Relaxed structures from a DFT study of interstitial N at the metastable form of the coincidence interface of tetragonal MoSi2(110) with O-terminated α-quartz SiO2(0001)

They can include metastable forms and reference structures, such as a clean host or a free molecule. Learned potentials proposed many of the starting structures, and made any amorphous part.

A periodic cell (Mo47NO84Si129), relaxed in r2SCAN with the first 48 atoms held:
261
Lattice="13.5521 0 0 6.7438 11.755 0 -0.3492 -0.0214 22.9423" pbc="T T T"
Si 16.511 5.204 0.283
Si 14.201 8.97 0.311
Si 11.928 5.315 0.405
Si 16.348 10.415 0.366
Si 7.39 2.471 0.475
Si 7.372 5.053 0.524
Si 7.349 10.39 0.49
Si 11.913 10.464 0.505
Si 9.685 6.475 0.552
Si 2.932 2.704 0.697
Mo 14.153 3.912 0.733
Mo 16.514 7.814 0.707
Mo 9.684 11.626 0.666
Mo 9.665 3.846 0.772
Si 14.214 6.468 0.814
Mo 7.365 7.794 0.77
Mo 11.899 7.837 0.845
Mo 18.674 11.575 0.752
Mo 14.141 11.664 0.805
Si 5.2 1.276 0.875
Si 9.543 1.252 0.949
Mo 5.162 3.832 0.851
Si 5.188 6.374 0.884
Si 9.77 9.127 0.893
Si 18.676 9.068 0.992
Si 13.552 1.611 1.136
Si 11.629 4.915 20.429
Si 16.412 6.561 20.674
Si 6.897 3.696 20.789
Si 12.889 10.057 20.752
Si 10.749 0.169 20.889
Si 2.037 1.526 20.91
O 11.441 3.391 20.943
Si 7.869 8.209 20.998
O 2.691 5.187 21.535
O 13.506 8.804 21.571
O 2.252 0.127 21.681
O 7.321 2.45 21.734
O 11.479 5.898 21.707
O 16.265 7.817 21.652
O 6.627 4.956 21.784
O 17.121 10.687 21.896
O 12.354 11.065 21.929
O 11.217 1.247 22.045
O 7.086 9.258 22.014
O 1.825 2.641 22.101
O 8.364 7.029 22.054
Si 11.406 2.902 22.54
Mo 1.793 1.877 2.918
Si 8.569 3.199 2.941
Si 10.799 4.497 2.886
Si 15.3 4.523 2.924
Si 15.344 7.141 2.947
Si 13.053 8.448 2.943
Si 8.544 11.03 2.917
Si 13.062 11.013 2.928
Si 17.54 11.028 2.916
Si 8.525 0.546 3.038
Si 4.021 0.556 2.972
Mo 6.283 1.883 3.045
Mo 10.825 1.868 3.024
Si 4.041 3.223 2.994
Si 13.041 3.301 2.956
Si 6.296 4.475 2.955
Mo 4.028 5.825 3.045
Mo 8.549 5.819 2.975
Mo 13.065 5.836 2.996
Si 6.304 7.11 3.004
Si 10.814 7.126 2.972
Si 8.506 8.404 2.962
Si 17.524 8.414 3.046
Mo 6.288 9.721 3.048
Mo 15.317 9.724 3.048
Si 13.061 0.466 3.096
Mo 10.779 9.738 3.052
Si 5.181 1.242 5.213
Si 0.661 1.254 5.24
Si 9.712 1.254 5.235
Si 2.881 2.541 5.218
Mo 14.192 3.841 5.228
Si 7.437 5.161 5.22
Si 11.932 5.162 5.24
Si 9.653 6.445 5.207
Si 5.135 6.454 5.232
Si 14.164 6.461 5.215
Si 9.67 9.076 5.226
Si 14.19 9.084 5.224
Si 16.421 10.374 5.244
Mo 9.643 11.704 5.245
Si 7.426 2.544 5.256
Si 11.931 2.55 5.251
Mo 5.159 3.85 5.261
Mo 9.682 3.851 5.255
Si 2.888 5.162 5.25
Mo 7.41 7.758 5.271
Mo 11.924 7.764 5.26
Mo 16.433 7.77 5.284
Si 5.155 9.077 5.25
Si 7.406 10.364 5.266
Si 11.92 10.372 5.256
Mo 14.175 11.689 5.278
Mo 18.692 11.686 5.274
Si 4.025 0.577 7.457
Si 8.572 0.589 7.487
Si 13.045 0.59 7.515
Mo 1.762 1.901 7.492
Mo 6.305 1.894 7.52
Mo 10.81 1.911 7.515
Si 4.032 3.212 7.484
Si 8.585 3.212 7.54
Si 6.268 4.502 7.492
Si 15.308 4.498 7.535
Mo 4.011 5.822 7.502
Mo 8.543 5.792 7.536
Mo 13.056 5.792 7.518
Si 6.277 7.124 7.516
Si 10.803 7.108 7.474
Si 15.303 7.134 7.491
Si 8.532 8.411 7.517
Si 13.076 8.436 7.529
Si 17.57 8.427 7.517
Mo 6.274 9.709 7.496
Mo 10.78 9.721 7.495
Si 8.515 11.028 7.513
Si 13.041 11.036 7.521
Si 17.576 11.047 7.522
Si 13.056 3.193 7.555
Si 10.806 4.475 7.582
Mo 15.287 9.726 7.555
Mo 5.154 3.88 9.645
Si 0.59 1.265 9.716
Si 5.09 1.257 9.681
Si 7.511 2.389 9.72
Si 2.921 2.487 9.665
Si 7.298 5.321 9.695
Si 9.712 6.448 9.748
Si 14.211 6.486 9.707
Mo 11.993 7.776 9.713
Mo 16.416 7.826 9.738
Si 16.392 10.453 9.713
Mo 9.582 11.678 9.687
Mo 18.696 11.727 9.682
Si 9.798 1.26 9.779
Mo 14.295 3.832 9.825
Si 12.036 5.065 9.794
Si 2.955 5.2 9.76
Si 5.073 6.493 9.763
Mo 7.445 7.739 9.754
Si 9.706 9.046 9.768
Si 5.203 9.129 9.799
Si 7.337 10.352 9.761
Si 11.84 10.38 9.751
Mo 14.098 11.7 9.756
Mo 9.71 3.839 9.861
Mo 14.154 9.13 10.473
N 7.269 3.852 10.615
Mo 11.931 2.471 10.803
Si 15.512 3.874 11.936
Si 8.871 11.333 11.932
Si 6.676 0.509 11.969
O 9.973 3.715 11.974
Si 7.546 6.807 11.989
Si 16.644 8.667 11.962
Si 12.331 7.648 12.065
O 3.421 3.181 12.377
O 5.333 1.252 12.547
O 12.453 1.954 12.615
O 15.478 9.606 12.7
O 7.505 11.741 12.733
O 8.604 5.867 12.794
O 6.169 6.724 12.901
O 13.52 6.9 12.884
O 17.944 8.797 12.937
O 9.529 10.18 12.854
O 15.205 4.829 13.212
O 11.255 8.099 13.189
O 7.579 0.22 13.292
Si 9.312 4.449 13.25
Si 4.418 2.332 13.368
Si 13.306 0.963 13.57
Si 5.401 7.84 13.792
Si 14.272 5.938 13.941
Si 10.352 9.253 13.867
Si 15.108 10.687 13.896
O 5.466 3.304 14.113
O 8.155 3.581 14.057
O 10.501 4.822 14.303
O 3.427 1.523 14.364
O 6.559 8.765 14.439
O 12.283 0.068 14.461
O 14.311 1.781 14.563
O 11.373 10.233 14.642
O 16.444 11.198 14.608
O 13.144 5.188 14.799
O 15.298 6.865 14.786
O 9.257 8.488 14.76
O 4.453 7.097 14.858
O 14.061 9.951 14.873
Si 6.828 3.482 14.999
Si 2.164 1.758 15.373
Si 11.648 5.028 15.413
Si 17.763 11.634 15.449
Si 7.81 8.622 15.465
Si 12.642 10.143 15.644
Si 16.632 6.976 15.706
O 6.632 4.854 15.833
O 6.91 2.224 16.034
O 2.333 3.205 16.045
O 10.719 1.265 16.228
O 11.322 6.389 16.236
O 7.6 7.29 16.314
O 11.73 3.732 16.375
O 7.832 9.945 16.361
O 12.654 11.53 16.45
O 2.217 0.578 16.475
O 12.441 8.837 16.545
O 18.052 10.441 16.51
O 3.242 5.64 16.575
O 16.462 8.304 16.61
Si 7.176 5.881 16.952
Si 6.478 1.118 17.144
Si 11.172 2.471 17.213
Si 2.571 4.311 17.19
Si 11.868 7.509 17.263
Si 8.413 11.076 17.337
Si 17.26 9.41 17.489
O 8.511 5.239 17.591
O 14.683 4.715 17.798
O 7.817 0.689 17.959
O 9.878 2.985 18.041
O 5.997 6.203 18.012
O 5.288 1.67 18.099
O 13.132 6.911 18.061
O 12.345 1.919 18.192
O 10.617 7.987 18.182
O 9.614 10.469 18.241
O 7.157 11.543 18.223
O 3.602 3.73 18.272
O 16.155 10.263 18.323
O 4.811 8.63 18.391
Si 9.249 4.33 18.696
Si 14.062 5.825 18.806
Si 15.229 11.412 19.012
Si 13.135 0.842 19.108
Si 4.437 2.631 19.101
Si 5.452 7.295 19.084
Si 10.241 9.255 19.122
O 10.47 5.198 19.328
O 15.286 6.597 19.504
O 8.127 3.95 19.783
O 13.114 5.033 19.83
O 11.614 9.709 19.826
O 14.028 10.736 19.838
O 18.79 11.721 19.949
O 9.462 0.522 19.991
O 3.35 1.816 19.99
O 5.514 3.393 20.02
O 4.327 6.58 19.97
O 6.758 7.712 19.955
O 0.66 1.591 20.051
O 9.137 8.809 20.224

A periodic cell (Mo47NO84Si129), relaxed in r2SCAN with the first 48 atoms held:
261
Lattice="13.5521 0 0 6.7438 11.755 0 -0.3492 -0.0214 22.9423" pbc="T T T"
Si 16.511 5.204 0.283
Si 14.201 8.97 0.311
Si 11.928 5.315 0.405
Si 16.348 10.415 0.366
Si 7.39 2.471 0.475
Si 7.372 5.053 0.524
Si 7.349 10.39 0.49
Si 11.913 10.464 0.505
Si 9.685 6.475 0.552
Si 2.932 2.704 0.697
Mo 14.153 3.912 0.733
Mo 16.514 7.814 0.707
Mo 9.684 11.626 0.666
Mo 9.665 3.846 0.772
Si 14.214 6.468 0.814
Mo 7.365 7.794 0.77
Mo 11.899 7.837 0.845
Mo 18.674 11.575 0.752
Mo 14.141 11.664 0.805
Si 5.2 1.276 0.875
Si 9.543 1.252 0.949
Mo 5.162 3.832 0.851
Si 5.188 6.374 0.884
Si 9.77 9.127 0.893
Si 18.676 9.068 0.992
Si 13.552 1.611 1.136
Si 11.629 4.915 20.429
Si 16.412 6.561 20.674
Si 6.897 3.696 20.789
Si 12.889 10.057 20.752
Si 10.749 0.169 20.889
Si 2.037 1.526 20.91
O 11.441 3.391 20.943
Si 7.869 8.209 20.998
O 2.691 5.187 21.535
O 13.506 8.804 21.571
O 2.252 0.127 21.681
O 7.321 2.45 21.734
O 11.479 5.898 21.707
O 16.265 7.817 21.652
O 6.627 4.956 21.784
O 17.121 10.687 21.896
O 12.354 11.065 21.929
O 11.217 1.247 22.045
O 7.086 9.258 22.014
O 1.825 2.641 22.101
O 8.364 7.029 22.054
Si 11.406 2.902 22.54
Mo 1.795 1.883 2.918
Si 8.57 3.203 2.94
Si 10.802 4.502 2.883
Si 15.305 4.528 2.918
Si 15.347 7.145 2.943
Si 13.056 8.454 2.937
Si 8.546 11.036 2.917
Si 13.064 11.02 2.929
Si 17.542 11.033 2.916
Si 4.023 0.562 2.973
Si 8.527 0.552 3.036
Mo 6.284 1.89 3.044
Mo 10.829 1.872 3.017
Si 4.043 3.226 2.995
Si 13.045 3.306 2.955
Si 6.297 4.479 2.955
Mo 4.03 5.828 3.044
Mo 8.551 5.825 2.968
Mo 13.069 5.84 2.991
Si 6.306 7.113 3.003
Si 10.817 7.131 2.968
Si 8.509 8.409 2.96
Si 17.527 8.418 3.043
Mo 6.291 9.726 3.042
Mo 10.782 9.746 3.048
Mo 15.32 9.729 3.04
Si 13.066 0.469 3.094
Si 0.665 1.26 5.24
Si 5.185 1.252 5.218
Si 9.713 1.265 5.236
Si 2.886 2.549 5.224
Si 11.936 2.558 5.241
Mo 9.689 3.864 5.239
Mo 14.196 3.851 5.231
Si 7.439 5.167 5.22
Si 11.936 5.174 5.231
Si 5.142 6.46 5.234
Si 9.657 6.454 5.2
Si 14.173 6.474 5.199
Mo 11.929 7.778 5.247
Si 5.158 9.08 5.245
Si 9.674 9.088 5.22
Si 14.196 9.099 5.214
Si 16.422 10.382 5.234
Mo 9.646 11.714 5.244
Si 7.433 2.557 5.256
Mo 5.162 3.858 5.261
Si 2.894 5.168 5.254
Mo 7.416 7.765 5.259
Mo 16.438 7.776 5.277
Si 7.409 10.369 5.26
Si 11.925 10.387 5.252
Mo 14.178 11.7 5.271
Mo 18.697 11.691 5.264
Si 10.805 7.141 7.448
Si 4.027 0.596 7.462
Si 8.57 0.62 7.489
Si 13.044 0.597 7.52
Mo 1.762 1.91 7.501
Mo 6.312 1.911 7.517
Mo 10.804 1.913 7.482
Si 4.043 3.224 7.491
Si 13.067 3.206 7.515
Si 6.288 4.512 7.51
Mo 4.02 5.826 7.499
Mo 8.562 5.813 7.517
Mo 13.062 5.829 7.496
Si 6.292 7.112 7.517
Si 15.314 7.149 7.48
Si 8.536 8.426 7.501
Si 17.579 8.429 7.514
Si 13.083 8.462 7.497
Mo 6.279 9.7 7.479
Mo 10.787 9.743 7.49
Mo 15.284 9.741 7.548
Si 8.512 11.041 7.507
Si 13.05 11.06 7.52
Si 17.572 11.056 7.489
Si 8.596 3.224 7.553
Si 10.817 4.483 7.557
Si 15.317 4.507 7.558
Mo 5.145 3.868 9.641
Si 0.605 1.247 9.738
Si 5.1 1.295 9.683
Si 2.902 2.492 9.686
Si 11.918 5.417 9.69
Si 9.661 6.513 9.728
Si 14.245 6.542 9.688
Mo 7.446 7.718 9.726
Mo 12.01 7.87 9.714
Mo 16.424 7.851 9.728
Si 7.343 10.306 9.75
Si 11.851 10.448 9.749
Si 16.413 10.471 9.682
Mo 9.572 11.683 9.692
Mo 14.127 11.738 9.745
Mo 18.705 11.67 9.663
Si 9.813 1.311 9.789
Si 7.379 2.604 9.782
Mo 14.241 3.873 9.82
Si 7.463 5.117 9.755
Si 2.958 5.23 9.798
Si 5.123 6.464 9.758
Si 5.2 9.102 9.796
Si 9.704 9.08 9.755
Mo 9.754 3.916 9.856
Mo 14.192 9.2 10.463
N 12.081 4.03 10.669
Mo 12.053 2.157 10.964
Si 15.545 3.903 11.909
Si 8.92 11.238 11.94
Si 6.706 0.56 11.96
O 9.603 3.766 11.951
Si 7.437 6.815 11.969
Si 16.639 8.685 11.952
Si 12.332 7.604 12.052
O 3.401 3.147 12.388
O 5.345 1.261 12.553
O 15.437 9.612 12.666
O 12.503 1.724 12.751
O 6.022 6.742 12.829
O 13.567 6.866 12.806
O 9.621 10.028 12.754
O 7.594 11.565 12.846
O 8.456 5.951 12.903
O 17.901 8.859 12.972
O 15.194 4.787 13.228
O 11.292 7.976 13.241
O 7.58 0.228 13.296
Si 9.163 4.508 13.286
Si 4.4 2.309 13.376
Si 13.385 0.75 13.696
Si 5.348 7.857 13.789
Si 14.254 5.912 13.918
Si 10.386 9.165 13.862
Si 15.103 10.687 13.884
O 5.4 3.307 14.148
O 8.067 3.619 14.138
O 10.435 4.829 14.263
O 3.436 1.465 14.369
O 6.571 8.712 14.416
O 11.393 10.184 14.608
O 16.457 11.172 14.583
O 19.084 11.639 14.569
O 0.779 1.641 14.663
O 13.081 5.189 14.737
O 15.256 6.839 14.793
O 9.267 8.472 14.779
O 4.408 7.137 14.877
O 14.073 9.947 14.878
Si 6.743 3.482 15.057
Si 2.209 1.687 15.418
Si 11.594 5.01 15.369
Si 7.808 8.593 15.463
Si 17.753 11.558 15.481
Si 12.643 10.11 15.635
Si 16.589 6.951 15.716
O 6.537 4.842 15.9
O 6.843 2.201 16.058
O 2.345 3.149 16.06
O 10.733 1.212 16.226
O 11.291 6.351 16.232
O 11.695 3.694 16.306
O 7.592 7.267 16.322
O 7.815 9.926 16.35
O 2.301 0.521 16.527
O 3.234 5.594 16.542
O 12.435 8.793 16.52
O 17.984 10.368 16.547
O 12.632 11.485 16.463
O 16.393 8.239 16.672
Si 7.158 5.868 16.977
Si 6.455 1.075 17.159
Si 11.172 2.446 17.187
Si 2.583 4.273 17.188
Si 11.871 7.466 17.249
Si 8.417 11.032 17.348
Si 17.201 9.351 17.534
O 8.502 5.209 17.581
O 14.701 4.672 17.815
O 7.82 0.664 17.941
O 9.886 2.968 18.027
O 5.998 6.198 18.048
O 13.153 6.867 18.016
O 5.282 1.612 18.139
O 12.358 1.918 18.167
O 10.643 7.942 18.198
O 9.602 10.401 18.248
O 7.159 11.532 18.216
O 3.632 3.71 18.26
O 4.773 8.602 18.428
O 16.116 10.22 18.368
Si 9.252 4.31 18.689
Si 14.076 5.802 18.799
Si 15.222 11.409 19.021
Si 13.139 0.84 19.096
Si 4.445 2.612 19.109
Si 5.446 7.285 19.113
Si 10.256 9.21 19.13
O 10.471 5.182 19.32
O 15.296 6.588 19.492
O 8.133 3.937 19.782
O 13.115 5.037 19.832
O 11.623 9.693 19.823
O 14.013 10.763 19.852
O 18.788 11.73 19.942
O 9.464 0.522 19.985
O 0.666 1.587 20.041
O 3.351 1.817 20
O 5.519 3.389 20.017
O 4.339 6.555 20.004
O 6.757 7.726 19.957
O 9.157 8.777 20.238

A periodic cell (Mo47NO84Si129), relaxed in r2SCAN with the first 48 atoms held:
261
Lattice="13.5521 0 0 6.7438 11.755 0 -0.3492 -0.0214 22.9423" pbc="T T T"
Si 16.511 5.204 0.283
Si 14.201 8.97 0.311
Si 11.928 5.315 0.405
Si 16.348 10.415 0.366
Si 7.39 2.471 0.475
Si 7.372 5.053 0.524
Si 7.349 10.39 0.49
Si 11.913 10.464 0.505
Si 9.685 6.475 0.552
Si 2.932 2.704 0.697
Mo 14.153 3.912 0.733
Mo 16.514 7.814 0.707
Mo 9.684 11.626 0.666
Mo 9.665 3.846 0.772
Si 14.214 6.468 0.814
Mo 7.365 7.794 0.77
Mo 11.899 7.837 0.845
Mo 18.674 11.575 0.752
Mo 14.141 11.664 0.805
Si 5.2 1.276 0.875
Si 9.543 1.252 0.949
Mo 5.162 3.832 0.851
Si 5.188 6.374 0.884
Si 9.77 9.127 0.893
Si 18.676 9.068 0.992
Si 13.552 1.611 1.136
Si 11.629 4.915 20.429
Si 16.412 6.561 20.674
Si 6.897 3.696 20.789
Si 12.889 10.057 20.752
Si 10.749 0.169 20.889
Si 2.037 1.526 20.91
O 11.441 3.391 20.943
Si 7.869 8.209 20.998
O 2.691 5.187 21.535
O 13.506 8.804 21.571
O 2.252 0.127 21.681
O 7.321 2.45 21.734
O 11.479 5.898 21.707
O 16.265 7.817 21.652
O 6.627 4.956 21.784
O 17.121 10.687 21.896
O 12.354 11.065 21.929
O 11.217 1.247 22.045
O 7.086 9.258 22.014
O 1.825 2.641 22.101
O 8.364 7.029 22.054
Si 11.406 2.902 22.54
Mo 1.794 1.878 2.916
Si 8.566 3.2 2.939
Si 10.797 4.497 2.885
Si 15.302 4.525 2.92
Si 15.344 7.141 2.947
Si 13.053 8.448 2.943
Si 8.545 11.03 2.916
Si 13.062 11.014 2.929
Si 17.538 11.028 2.914
Si 8.525 0.547 3.036
Si 4.022 0.556 2.971
Mo 6.281 1.884 3.043
Mo 10.824 1.867 3.017
Si 4.041 3.224 2.993
Si 13.042 3.302 2.955
Si 6.294 4.476 2.956
Mo 4.026 5.826 3.045
Mo 8.546 5.821 2.97
Mo 13.066 5.835 2.993
Si 6.303 7.109 3.005
Si 10.813 7.125 2.97
Si 8.506 8.404 2.962
Si 17.524 8.414 3.046
Mo 6.289 9.722 3.045
Mo 15.318 9.723 3.045
Si 13.062 0.465 3.093
Mo 10.78 9.739 3.05
Si 5.181 1.242 5.215
Si 0.667 1.254 5.231
Si 9.706 1.255 5.234
Si 2.887 2.543 5.209
Si 11.925 2.554 5.237
Mo 14.191 3.839 5.231
Mo 9.677 3.857 5.239
Si 7.43 5.161 5.221
Si 11.925 5.166 5.23
Si 9.649 6.446 5.209
Si 5.136 6.454 5.24
Si 14.165 6.462 5.216
Si 9.672 9.074 5.225
Si 14.192 9.088 5.223
Si 16.42 10.375 5.239
Mo 9.644 11.702 5.243
Si 7.424 2.549 5.253
Mo 5.154 3.853 5.259
Si 2.888 5.162 5.259
Mo 7.408 7.761 5.266
Mo 11.924 7.767 5.25
Mo 16.434 7.771 5.286
Si 5.156 9.076 5.25
Si 7.405 10.363 5.26
Si 11.925 10.373 5.255
Mo 14.175 11.688 5.272
Mo 18.694 11.686 5.266
Si 4.042 0.574 7.454
Si 8.556 0.616 7.489
Si 13.032 0.602 7.478
Mo 1.777 1.89 7.484
Mo 6.294 1.893 7.506
Mo 10.781 1.907 7.478
Si 4.032 3.212 7.487
Si 8.565 3.208 7.533
Si 13.049 3.214 7.504
Si 6.268 4.503 7.516
Mo 4.008 5.822 7.508
Mo 8.536 5.802 7.522
Mo 13.046 5.802 7.499
Si 6.279 7.113 7.525
Si 10.805 7.105 7.463
Si 15.3 7.135 7.494
Si 8.536 8.399 7.515
Si 13.085 8.432 7.514
Si 17.574 8.421 7.515
Mo 6.274 9.712 7.495
Mo 10.792 9.716 7.492
Si 8.539 11.006 7.501
Si 13.052 11.038 7.524
Si 17.571 11.05 7.517
Si 10.792 4.478 7.577
Si 15.303 4.502 7.574
Mo 15.293 9.736 7.568
Si 0.815 1.01 9.582
Mo 5.106 3.852 9.645
Mo 11.998 0.043 9.665
Si 5.111 1.265 9.683
Si 2.925 2.461 9.709
Si 14.209 6.446 9.696
Si 9.691 6.464 9.717
Mo 7.43 7.73 9.735
Mo 12.008 7.77 9.699
Mo 16.415 7.849 9.737
Si 16.407 10.492 9.719
Mo 9.638 11.619 9.711
Mo 14.12 11.735 9.749
Si 9.764 1.289 9.786
Si 7.32 2.613 9.769
Mo 14.255 3.794 9.79
Mo 9.656 3.904 9.824
Si 7.41 5.132 9.77
Si 12.022 5.074 9.803
Si 2.921 5.228 9.813
Si 5.104 6.464 9.772
Si 9.724 9.031 9.77
Si 5.184 9.155 9.778
Si 7.373 10.26 9.772
Si 11.892 10.362 9.756
N 13.132 1.757 10.448
Mo 14.178 9.131 10.434
Mo 11.585 2.594 11.096
Si 15.649 3.964 11.851
Si 6.698 0.559 11.965
O 9.914 3.706 12.023
Si 7.515 6.766 11.954
Si 16.65 8.676 11.963
Si 8.814 11.445 11.977
Si 12.287 7.679 12.053
O 3.51 3.265 12.413
O 5.343 1.258 12.576
O 0.686 0.232 12.665
O 15.486 9.617 12.7
O 8.569 5.861 12.819
O 12.201 2.125 12.947
O 6.143 6.718 12.878
O 17.954 8.817 12.931
O 13.439 6.969 12.951
O 9.369 10.324 13.006
O 15.199 4.907 13.107
O 11.175 8.24 13.085
O 7.61 0.248 13.28
Si 9.291 4.471 13.306
Si 4.426 2.341 13.393
Si 13.219 1.076 13.649
Si 5.396 7.838 13.781
Si 14.263 5.954 13.91
Si 10.29 9.332 13.876
Si 15.111 10.702 13.891
O 8.146 3.584 14.091
O 5.47 3.279 14.185
O 3.379 1.531 14.333
O 10.502 4.849 14.318
O 6.564 8.742 14.437
O 12.303 0.021 14.492
O 16.442 11.191 14.628
O 14.262 1.806 14.671
O 11.342 10.265 14.665
O 13.163 5.147 14.762
O 15.285 6.859 14.785
O 4.437 7.103 14.843
O 9.258 8.474 14.763
O 14.036 9.971 14.842
Si 6.83 3.497 15.05
Si 2.157 1.777 15.393
Si 11.678 5.029 15.409
Si 7.811 8.634 15.47
Si 17.766 11.627 15.464
Si 12.632 10.17 15.637
Si 16.621 6.985 15.7
O 6.64 4.896 15.835
O 2.377 3.23 16.039
O 6.942 2.264 16.102
O 10.727 1.273 16.222
O 11.376 6.409 16.209
O 7.843 9.986 16.323
O 11.734 3.745 16.385
O 7.602 7.332 16.368
O 12.665 11.561 16.435
O 2.247 0.608 16.507
O 18.047 10.448 16.54
O 3.246 5.667 16.592
O 16.451 8.318 16.597
O 12.45 8.871 16.554
Si 7.185 5.905 16.97
Si 6.486 1.128 17.168
Si 11.177 2.475 17.212
Si 2.584 4.329 17.195
Si 11.89 7.527 17.255
Si 8.422 11.09 17.332
Si 17.252 9.405 17.498
O 8.521 5.247 17.591
O 14.687 4.717 17.796
O 7.822 0.684 17.973
O 9.881 2.987 18.041
O 6.001 6.193 18.03
O 5.286 1.667 18.116
O 13.152 6.929 18.056
O 12.348 1.92 18.192
O 10.631 7.982 18.175
O 9.613 10.456 18.233
O 7.163 11.542 18.222
O 3.609 3.745 18.282
O 16.15 10.25 18.343
O 4.8 8.616 18.393
Si 9.25 4.33 18.696
Si 14.066 5.83 18.801
Si 15.232 11.407 19.023
Si 13.136 0.84 19.106
Si 4.434 2.637 19.108
Si 5.449 7.29 19.093
Si 10.245 9.246 19.117
O 10.466 5.198 19.333
O 15.29 6.597 19.502
O 8.122 3.947 19.776
O 13.109 5.04 19.821
O 11.614 9.708 19.825
O 14.028 10.737 19.847
O 18.788 11.72 19.947
O 9.461 0.525 19.996
O 3.346 1.818 19.99
O 5.509 3.395 20.031
O 4.33 6.573 19.983
O 6.755 7.717 19.959
O 0.659 1.589 20.054
O 9.14 8.799 20.218
